Relaxed structures: I41/amd Sn(110) on Pnma Ni3B(010)

7 cells of Sn(110) on 4 of Ni3B(010), with [1-1-1] along [001]; the film is strained by +0.3% and −3.6% in the plane and +1.6% along its normal. The learned potential PET-MAD placed the film on the substrate, for up to three pairs of terminations. DFT then relaxed up to 6 Å on each side of the interface, with the rest of the substrate held and the rest of the film rigid, and the same atoms of each slab alone.

The interface (B32Ni96Sn42), relaxed in r2SCAN+rVV10:
170
Lattice="4.3277 0 0 0 20.5568 0 0 0 38.4" pbc="T T F"
Ni 2.721 2.408 7.212
Ni 3.766 4.976 7.209
Ni 2.721 7.547 7.212
Ni 3.766 10.116 7.209
Ni 2.721 12.686 7.212
Ni 3.766 15.255 7.209
Ni 2.721 17.825 7.212
Ni 3.766 20.394 7.209
B 1.995 0.619 7.358
B 0.165 3.189 7.356
B 1.995 5.758 7.358
B 0.165 8.328 7.356
B 1.995 10.897 7.358
B 0.165 13.467 7.356
B 1.995 16.037 7.358
B 0.165 18.607 7.356
Ni 0.641 1.612 8.306
Ni 1.517 4.181 8.306
Ni 0.641 6.751 8.306
Ni 1.517 9.32 8.306
Ni 0.641 11.891 8.306
Ni 1.517 14.46 8.306
Ni 0.641 17.03 8.306
Ni 1.517 19.599 8.306
Ni 2.816 0.917 9.244
Ni 3.67 3.49 9.244
Ni 2.816 6.056 9.244
Ni 3.67 8.63 9.244
Ni 2.816 11.196 9.244
Ni 3.67 13.769 9.244
Ni 2.816 16.335 9.244
Ni 3.67 18.908 9.244
Ni 0.572 0.148 10.428
Ni 1.59 2.716 10.427
Ni 0.572 5.287 10.428
Ni 1.59 7.855 10.427
Ni 0.572 10.426 10.428
Ni 1.59 12.994 10.427
Ni 0.572 15.566 10.428
Ni 1.59 18.133 10.427
B 4.072 1.964 10.457
B 2.414 4.532 10.461
B 4.072 7.103 10.457
B 2.414 9.671 10.461
B 4.072 12.242 10.457
B 2.414 14.81 10.461
B 4.072 17.381 10.457
B 2.414 19.95 10.461
Ni 2.833 0.927 11.671
Ni 3.658 3.496 11.671
Ni 2.833 6.066 11.671
Ni 3.658 8.635 11.671
Ni 2.833 11.205 11.671
Ni 3.658 13.775 11.671
Ni 2.833 16.344 11.671
Ni 3.658 18.914 11.671
Ni 0.669 1.643 12.479
Ni 1.495 4.213 12.479
Ni 0.669 6.782 12.479
Ni 1.495 9.352 12.479
Ni 0.669 11.921 12.479
Ni 1.495 14.491 12.479
Ni 0.669 17.061 12.479
Ni 1.495 19.63 12.479
B 1.898 0.605 13.71
Ni 2.729 2.431 13.71
B 0.266 3.174 13.71
Ni 3.763 5.001 13.71
B 1.898 5.744 13.71
Ni 2.729 7.57 13.71
B 0.266 8.313 13.71
Ni 3.763 10.14 13.71
B 1.898 10.883 13.71
Ni 2.729 12.71 13.71
B 0.266 13.453 13.71
Ni 3.763 15.279 13.71
B 1.898 16.022 13.71
Ni 2.729 17.849 13.71
B 0.266 18.592 13.71
Ni 3.763 20.419 13.71
Ni 1.481 9.356 14.948
Ni 0.679 11.919 14.937
Ni 1.489 14.497 14.928
Ni 0.687 17.067 14.937
Ni 0.681 1.644 14.956
Ni 1.482 4.226 14.955
Ni 0.672 6.803 14.955
Ni 1.48 19.634 14.95
Ni 2.848 0.902 15.748
Ni 2.844 11.203 15.731
Ni 3.657 13.768 15.696
Ni 2.856 16.328 15.709
Ni 3.645 18.891 15.731
Ni 3.642 3.481 15.75
Ni 2.832 6.083 15.755
Ni 3.638 8.649 15.769
B 4.086 12.249 16.947
B 2.426 14.795 16.913
B 4.082 17.338 16.93
Ni 0.574 0.107 17.032
B 4.051 1.941 16.994
Ni 1.577 2.708 17.014
B 2.412 4.543 16.975
Ni 0.555 5.308 17.006
B 4.038 7.139 17.009
Ni 1.564 7.912 17.038
B 2.434 9.718 16.998
Ni 0.575 10.437 17.005
Ni 1.598 13.007 16.964
Ni 0.603 15.552 16.987
Ni 1.598 18.089 17.006
B 2.425 19.898 16.964
Ni 3.698 13.812 18.09
Ni 2.819 16.298 18.129
Ni 2.768 0.864 18.172
Ni 3.66 3.516 18.181
Ni 2.782 6.102 18.199
Ni 3.623 8.685 18.249
Ni 2.825 11.287 18.166
Ni 3.721 18.829 18.158
Ni 0.571 1.621 19.042
Ni 1.496 4.243 19.035
Ni 0.608 6.795 19.011
Ni 0.713 12.028 19.015
Ni 1.45 9.507 19.114
Ni 1.554 14.461 19.07
Ni 0.62 16.92 19.063
Ni 1.619 19.444 19.098
Sn 2.573 2.309 20.311
Sn 3.93 20.195 20.317
Sn 3.831 4.973 20.429
Sn 3.701 10.413 20.374
Sn 2.673 17.347 20.426
Sn 2.469 7.619 20.465
Sn 3.818 13.918 20.53
Sn 0.468 16.861 22.545
Sn 1.695 13.998 22.655
Sn 0.033 7.943 22.78
Sn 1.244 5.078 22.889
Sn 2.96 11.21 23.06
Sn 2.537 2.224 23.174
Sn 3.77 19.773 23.157
Sn 1.172 9.806 24.827
Sn 2.531 6.985 24.941
Sn 3.122 15.669 24.866
Sn 1.829 18.486 24.866
Sn 0.647 1.101 25.012
Sn 3.776 4.127 25.018
Sn 0.077 12.86 24.985
Sn 2.844 0.808 27.014
Sn 1.608 3.745 27.014
Sn 0.371 6.681 27.014
Sn 3.463 9.618 27.014
Sn 2.226 12.555 27.014
Sn 0.99 15.492 27.014
Sn 4.081 18.428 27.014
Sn 0.068 2.277 29.179
Sn 3.16 5.214 29.179
Sn 1.923 8.15 29.179
Sn 0.687 11.087 29.179
Sn 3.778 14.024 29.179
Sn 2.541 16.96 29.179
Sn 1.305 19.897 29.179
Sn 2.232 2.276 31.206
Sn 0.996 5.213 31.206
Sn 4.087 8.15 31.206
Sn 2.851 11.086 31.206
Sn 1.614 14.023 31.206
Sn 0.378 16.96 31.206
Sn 3.469 19.897 31.206

The strained slab of I41/amd Sn(110) alone (Sn42), relaxed in r2SCAN+rVV10:
42
Lattice="4.3277 0 0 0 20.5568 0 0 0 24" pbc="T T F"
Sn 1.38 0.008 6.795
Sn 0.139 2.942 6.797
Sn 3.233 5.88 6.796
Sn 2 8.819 6.8
Sn 0.764 11.755 6.801
Sn 3.86 14.694 6.799
Sn 2.62 17.632 6.804
Sn 2.382 2.299 8.779
Sn 1.148 5.234 8.777
Sn 4.24 8.168 8.778
Sn 3.006 11.105 8.778
Sn 1.77 14.042 8.778
Sn 0.532 16.98 8.782
Sn 3.621 19.919 8.776
Sn 0.614 1.234 10.952
Sn 3.705 4.174 10.952
Sn 2.472 7.116 10.955
Sn 1.236 10.053 10.954
Sn 0 12.989 10.956
Sn 3.09 15.922 10.957
Sn 1.855 18.857 10.957
Sn 2.825 0.757 13.013
Sn 1.589 3.694 13.013
Sn 0.352 6.63 13.013
Sn 3.444 9.567 13.013
Sn 2.207 12.504 13.013
Sn 0.971 15.44 13.013
Sn 4.062 18.377 13.013
Sn 0.049 2.226 15.178
Sn 3.141 5.163 15.178
Sn 1.904 8.099 15.178
Sn 0.668 11.036 15.178
Sn 3.759 13.973 15.178
Sn 2.522 16.909 15.178
Sn 1.286 19.846 15.178
Sn 2.213 2.225 17.205
Sn 0.977 5.162 17.205
Sn 4.068 8.099 17.205
Sn 2.832 11.035 17.205
Sn 1.595 13.972 17.205
Sn 0.359 16.909 17.205
Sn 3.45 19.846 17.205

The interface (B32Ni96Sn42), relaxed in r2SCAN+rVV10:
170
Lattice="4.3277 0 0 0 20.5568 0 0 0 38.4" pbc="T T F"
Ni 0.685 1.649 7.067
Ni 1.47 4.216 7.067
Ni 0.685 6.788 7.067
Ni 1.47 9.356 7.067
Ni 0.685 11.928 7.067
Ni 1.47 14.495 7.067
Ni 0.685 17.067 7.067
Ni 1.47 19.634 7.067
B 1.883 0.611 8.224
Ni 2.764 2.423 8.151
B 0.273 3.183 8.225
Ni 3.721 4.995 8.151
B 1.883 5.75 8.224
Ni 2.764 7.562 8.151
B 0.273 8.322 8.225
Ni 3.721 10.135 8.151
B 1.883 10.89 8.224
Ni 2.764 12.701 8.151
B 0.273 13.461 8.225
Ni 3.721 15.274 8.151
B 1.883 16.029 8.224
Ni 2.764 17.841 8.151
B 0.273 18.601 8.225
Ni 3.721 20.413 8.151
Ni 0.659 1.638 9.453
Ni 1.5 4.205 9.453
Ni 0.659 6.777 9.453
Ni 1.5 9.344 9.453
Ni 0.659 11.916 9.453
Ni 1.5 14.483 9.453
Ni 0.659 17.055 9.453
Ni 1.5 19.623 9.453
Ni 2.828 0.93 10.218
Ni 3.66 3.501 10.219
Ni 2.828 6.069 10.218
Ni 3.66 8.64 10.219
Ni 2.828 11.208 10.218
Ni 3.66 13.779 10.219
Ni 2.828 16.348 10.218
Ni 3.66 18.919 10.219
B 4.064 1.967 11.447
B 2.424 4.537 11.449
B 4.064 7.106 11.447
B 2.424 9.676 11.449
B 4.064 12.245 11.447
B 2.424 14.815 11.449
B 4.064 17.385 11.447
B 2.424 19.954 11.449
Ni 0.562 0.144 11.461
Ni 1.6 2.713 11.461
Ni 0.562 5.284 11.461
Ni 1.6 7.853 11.461
Ni 0.562 10.423 11.461
Ni 1.6 12.992 11.461
Ni 0.562 15.562 11.461
Ni 1.6 18.131 11.461
Ni 2.833 0.927 12.675
Ni 3.658 3.496 12.675
Ni 2.833 6.066 12.675
Ni 3.658 8.635 12.675
Ni 2.833 11.205 12.675
Ni 3.658 13.775 12.675
Ni 2.833 16.344 12.675
Ni 3.658 18.914 12.675
Ni 0.669 1.643 13.483
Ni 1.495 4.213 13.483
Ni 0.669 6.782 13.483
Ni 1.495 9.352 13.483
Ni 0.669 11.921 13.483
Ni 1.495 14.491 13.483
Ni 0.669 17.061 13.483
Ni 1.495 19.63 13.483
B 1.898 0.609 14.716
Ni 2.721 2.438 14.707
B 0.259 3.174 14.71
Ni 3.759 4.997 14.705
B 1.891 5.735 14.719
Ni 2.718 7.569 14.707
B 0.267 8.307 14.715
Ni 3.767 10.139 14.707
B 1.896 10.878 14.718
Ni 2.725 12.704 14.708
B 0.268 13.446 14.719
Ni 3.775 15.284 14.71
B 1.9 16.024 14.71
Ni 2.727 17.857 14.705
B 0.265 18.601 14.709
Ni 3.769 20.427 14.711
Ni 0.671 1.661 15.946
Ni 1.475 4.205 15.95
Ni 0.653 6.768 15.942
Ni 1.492 9.355 15.946
Ni 0.669 11.911 15.948
Ni 1.509 14.49 15.931
Ni 0.673 17.085 15.938
Ni 1.498 19.645 15.944
Ni 2.835 0.948 16.741
Ni 2.806 6.037 16.736
Ni 3.669 8.62 16.733
Ni 3.669 13.764 16.738
Ni 2.829 16.361 16.738
Ni 3.646 3.492 16.764
Ni 2.838 11.189 16.755
Ni 3.659 18.924 16.755
B 4.015 7.052 17.913
B 2.5 9.648 17.927
B 4.007 12.238 17.943
B 2.445 14.803 17.896
Ni 0.6 15.564 17.943
B 4.054 17.39 17.93
B 2.454 19.975 17.917
Ni 0.578 0.154 17.981
B 4.038 1.987 17.964
Ni 1.577 2.71 18.012
B 2.445 4.52 17.97
Ni 0.551 5.245 18.021
Ni 1.566 7.832 17.992
Ni 1.566 12.978 17.988
Ni 1.564 18.137 18.017
Ni 0.609 10.405 18.054
Ni 2.907 0.897 19.224
Ni 2.703 6.043 19.202
Ni 3.717 8.527 19.184
Ni 3.556 13.739 19.228
Ni 2.916 16.281 19.179
Ni 3.591 18.875 19.238
Ni 3.632 3.469 19.316
Ni 2.864 11.138 19.255
Sn 1.591 8.992 20.363
Sn 0.77 11.994 20.373
Sn 1.33 19.793 20.368
Sn 1.043 15.071 20.458
Sn 1.437 2.527 20.562
Sn 0.41 5.792 20.571
Sn 3.522 17.439 21.324
Sn 3.534 3.18 22.616
Sn 2.337 6.027 22.851
Sn 2.792 14.651 23.004
Sn 0.285 0.318 23.069
Sn 4.067 11.818 23.131
Sn 0.97 8.891 23.202
Sn 1.41 17.825 23.283
Sn 2.128 1.425 25.044
Sn 0.904 4.284 24.995
Sn 3.987 7.091 25.132
Sn 2.757 10.054 25.133
Sn 1.492 13.005 25.136
Sn 0.273 15.83 25.125
Sn 3.322 19.068 25.134
Sn 4.256 1.529 27.175
Sn 3.019 4.466 27.175
Sn 1.783 7.403 27.175
Sn 0.546 10.339 27.175
Sn 3.637 13.276 27.175
Sn 2.401 16.213 27.175
Sn 1.164 19.15 27.175
Sn 2.716 0.062 29.34
Sn 1.48 2.998 29.34
Sn 0.243 5.935 29.34
Sn 3.334 8.872 29.34
Sn 2.098 11.809 29.34
Sn 0.862 14.745 29.34
Sn 3.953 17.682 29.34
Sn 0.553 0.061 31.367
Sn 3.644 2.998 31.367
Sn 2.407 5.934 31.367
Sn 1.171 8.871 31.367
Sn 4.262 11.808 31.367
Sn 3.026 14.745 31.367
Sn 1.789 17.681 31.367

The interface (B32Ni96Sn42), relaxed in r2SCAN+rVV10:
170
Lattice="4.3277 0 0 0 20.5568 0 0 0 38.4" pbc="T T F"
Ni 2.884 0.912 7.139
Ni 3.607 3.484 7.139
Ni 2.884 6.051 7.139
Ni 3.607 8.623 7.139
Ni 2.884 11.191 7.139
Ni 3.607 13.762 7.139
Ni 2.884 16.33 7.139
Ni 3.607 18.901 7.139
Ni 0.711 1.646 7.718
Ni 1.454 4.216 7.72
Ni 0.711 6.785 7.718
Ni 1.454 9.355 7.72
Ni 0.711 11.924 7.718
Ni 1.454 14.494 7.72
Ni 0.711 17.063 7.718
Ni 1.454 19.634 7.72
B 1.888 0.588 8.972
Ni 2.706 2.427 9.025
B 0.274 3.156 8.97
Ni 3.786 4.996 9.025
B 1.888 5.727 8.972
Ni 2.706 7.566 9.025
B 0.274 8.296 8.97
Ni 3.786 10.135 9.025
B 1.888 10.867 8.972
Ni 2.706 12.705 9.025
B 0.274 13.435 8.97
Ni 3.786 15.275 9.025
B 1.888 16.006 8.972
Ni 2.706 17.844 9.025
B 0.274 18.574 8.97
Ni 3.786 20.414 9.025
Ni 0.661 1.637 10.223
Ni 1.501 4.207 10.223
Ni 0.661 6.777 10.223
Ni 1.501 9.346 10.223
Ni 0.661 11.916 10.223
Ni 1.501 14.485 10.223
Ni 0.661 17.055 10.223
Ni 1.501 19.625 10.223
Ni 2.826 0.929 11.025
Ni 3.664 3.499 11.025
Ni 2.826 6.068 11.025
Ni 3.664 8.638 11.025
Ni 2.826 11.207 11.025
Ni 3.664 13.777 11.025
Ni 2.826 16.346 11.025
Ni 3.664 18.917 11.025
Ni 0.565 0.138 12.248
B 4.061 1.965 12.248
Ni 1.599 2.708 12.248
B 2.43 4.535 12.248
Ni 0.565 5.278 12.248
B 4.061 7.104 12.248
Ni 1.599 7.847 12.248
B 2.43 9.674 12.248
Ni 0.565 10.417 12.248
B 4.061 12.243 12.248
Ni 1.599 12.986 12.248
B 2.43 14.813 12.248
Ni 0.565 15.556 12.248
B 4.061 17.383 12.248
Ni 1.599 18.126 12.248
B 2.43 19.952 12.248
Ni 2.833 0.927 13.479
Ni 3.658 3.496 13.479
Ni 2.833 6.066 13.479
Ni 3.658 8.635 13.479
Ni 2.833 11.205 13.479
Ni 3.658 13.775 13.479
Ni 2.833 16.344 13.479
Ni 3.658 18.914 13.479
Ni 0.675 1.645 14.287
Ni 1.495 4.213 14.285
Ni 0.68 6.792 14.292
Ni 1.487 9.357 14.295
Ni 0.664 11.914 14.289
Ni 1.49 14.491 14.266
Ni 0.675 17.064 14.266
Ni 1.49 19.634 14.274
B 1.91 0.599 15.496
Ni 2.742 2.427 15.535
B 0.278 3.171 15.515
Ni 3.777 5.015 15.538
B 1.911 5.752 15.504
B 0.259 8.323 15.51
B 1.886 10.892 15.517
Ni 2.714 12.716 15.524
B 0.249 13.458 15.484
Ni 3.767 15.299 15.506
B 1.904 16.032 15.474
Ni 2.721 17.869 15.521
B 0.252 18.594 15.475
Ni 3.762 20.418 15.516
Ni 2.737 7.587 15.564
Ni 3.747 10.145 15.562
Ni 0.69 1.628 16.742
Ni 1.534 4.224 16.732
Ni 0.67 6.812 16.748
Ni 1.486 14.518 16.699
Ni 0.664 17.089 16.714
Ni 1.469 19.638 16.73
Ni 1.489 9.377 16.751
Ni 0.646 11.962 16.753
Ni 2.866 0.86 17.596
Ni 3.723 3.491 17.585
Ni 2.8 11.249 17.632
Ni 3.639 13.83 17.565
Ni 2.813 16.382 17.563
Ni 3.666 18.924 17.617
Ni 2.812 6.086 17.662
Ni 3.688 8.67 17.73
B 4.167 1.942 18.598
B 2.403 4.472 18.585
B 4.215 6.99 18.577
B 2.218 9.673 18.563
B 4.095 12.331 18.611
B 2.344 14.866 18.567
B 4.166 17.319 18.564
B 2.254 19.845 18.555
Ni 1.687 2.634 18.79
Ni 0.514 15.535 18.786
Ni 0.573 5.188 18.895
Ni 1.577 13.087 18.853
Ni 1.669 18.043 18.93
Ni 0.558 0.141 19.02
Ni 1.607 7.872 18.977
Ni 0.545 10.581 19.003
Sn 2.702 0.863 20.488
Sn 3.61 8.846 20.526
Sn 2.538 11.607 20.624
Sn 4.058 18.608 20.592
Sn 1.671 3.713 21.01
Sn 1.121 14.548 20.987
Sn 0.868 6.511 21.097
Sn 3.221 15.316 22.846
Sn 1.986 18.122 22.752
Sn 1.461 9.487 22.942
Sn 0.928 0.473 22.997
Sn 3.904 3.349 22.963
Sn 0.179 12.312 22.964
Sn 2.941 6.293 23.136
Sn 1.82 13.766 24.996
Sn 0.534 16.659 25.01
Sn 3.582 19.514 24.971
Sn 2.428 1.906 25.076
Sn 1.169 4.851 25.08
Sn 4.278 7.992 25.087
Sn 3.015 10.824 25.057
Sn 0.238 2.034 27.11
Sn 3.329 4.971 27.11
Sn 2.092 7.907 27.11
Sn 0.856 10.844 27.11
Sn 3.947 13.781 27.11
Sn 2.711 16.717 27.11
Sn 1.474 19.654 27.11
Sn 3.026 0.566 29.275
Sn 1.79 3.503 29.275
Sn 0.553 6.44 29.275
Sn 3.644 9.376 29.275
Sn 2.408 12.313 29.275
Sn 1.171 15.25 29.275
Sn 4.262 18.186 29.275
Sn 0.862 0.566 31.302
Sn 3.953 3.502 31.302
Sn 2.717 6.439 31.302
Sn 1.48 9.376 31.302
Sn 0.244 12.312 31.302
Sn 3.335 15.249 31.302
Sn 2.099 18.186 31.302
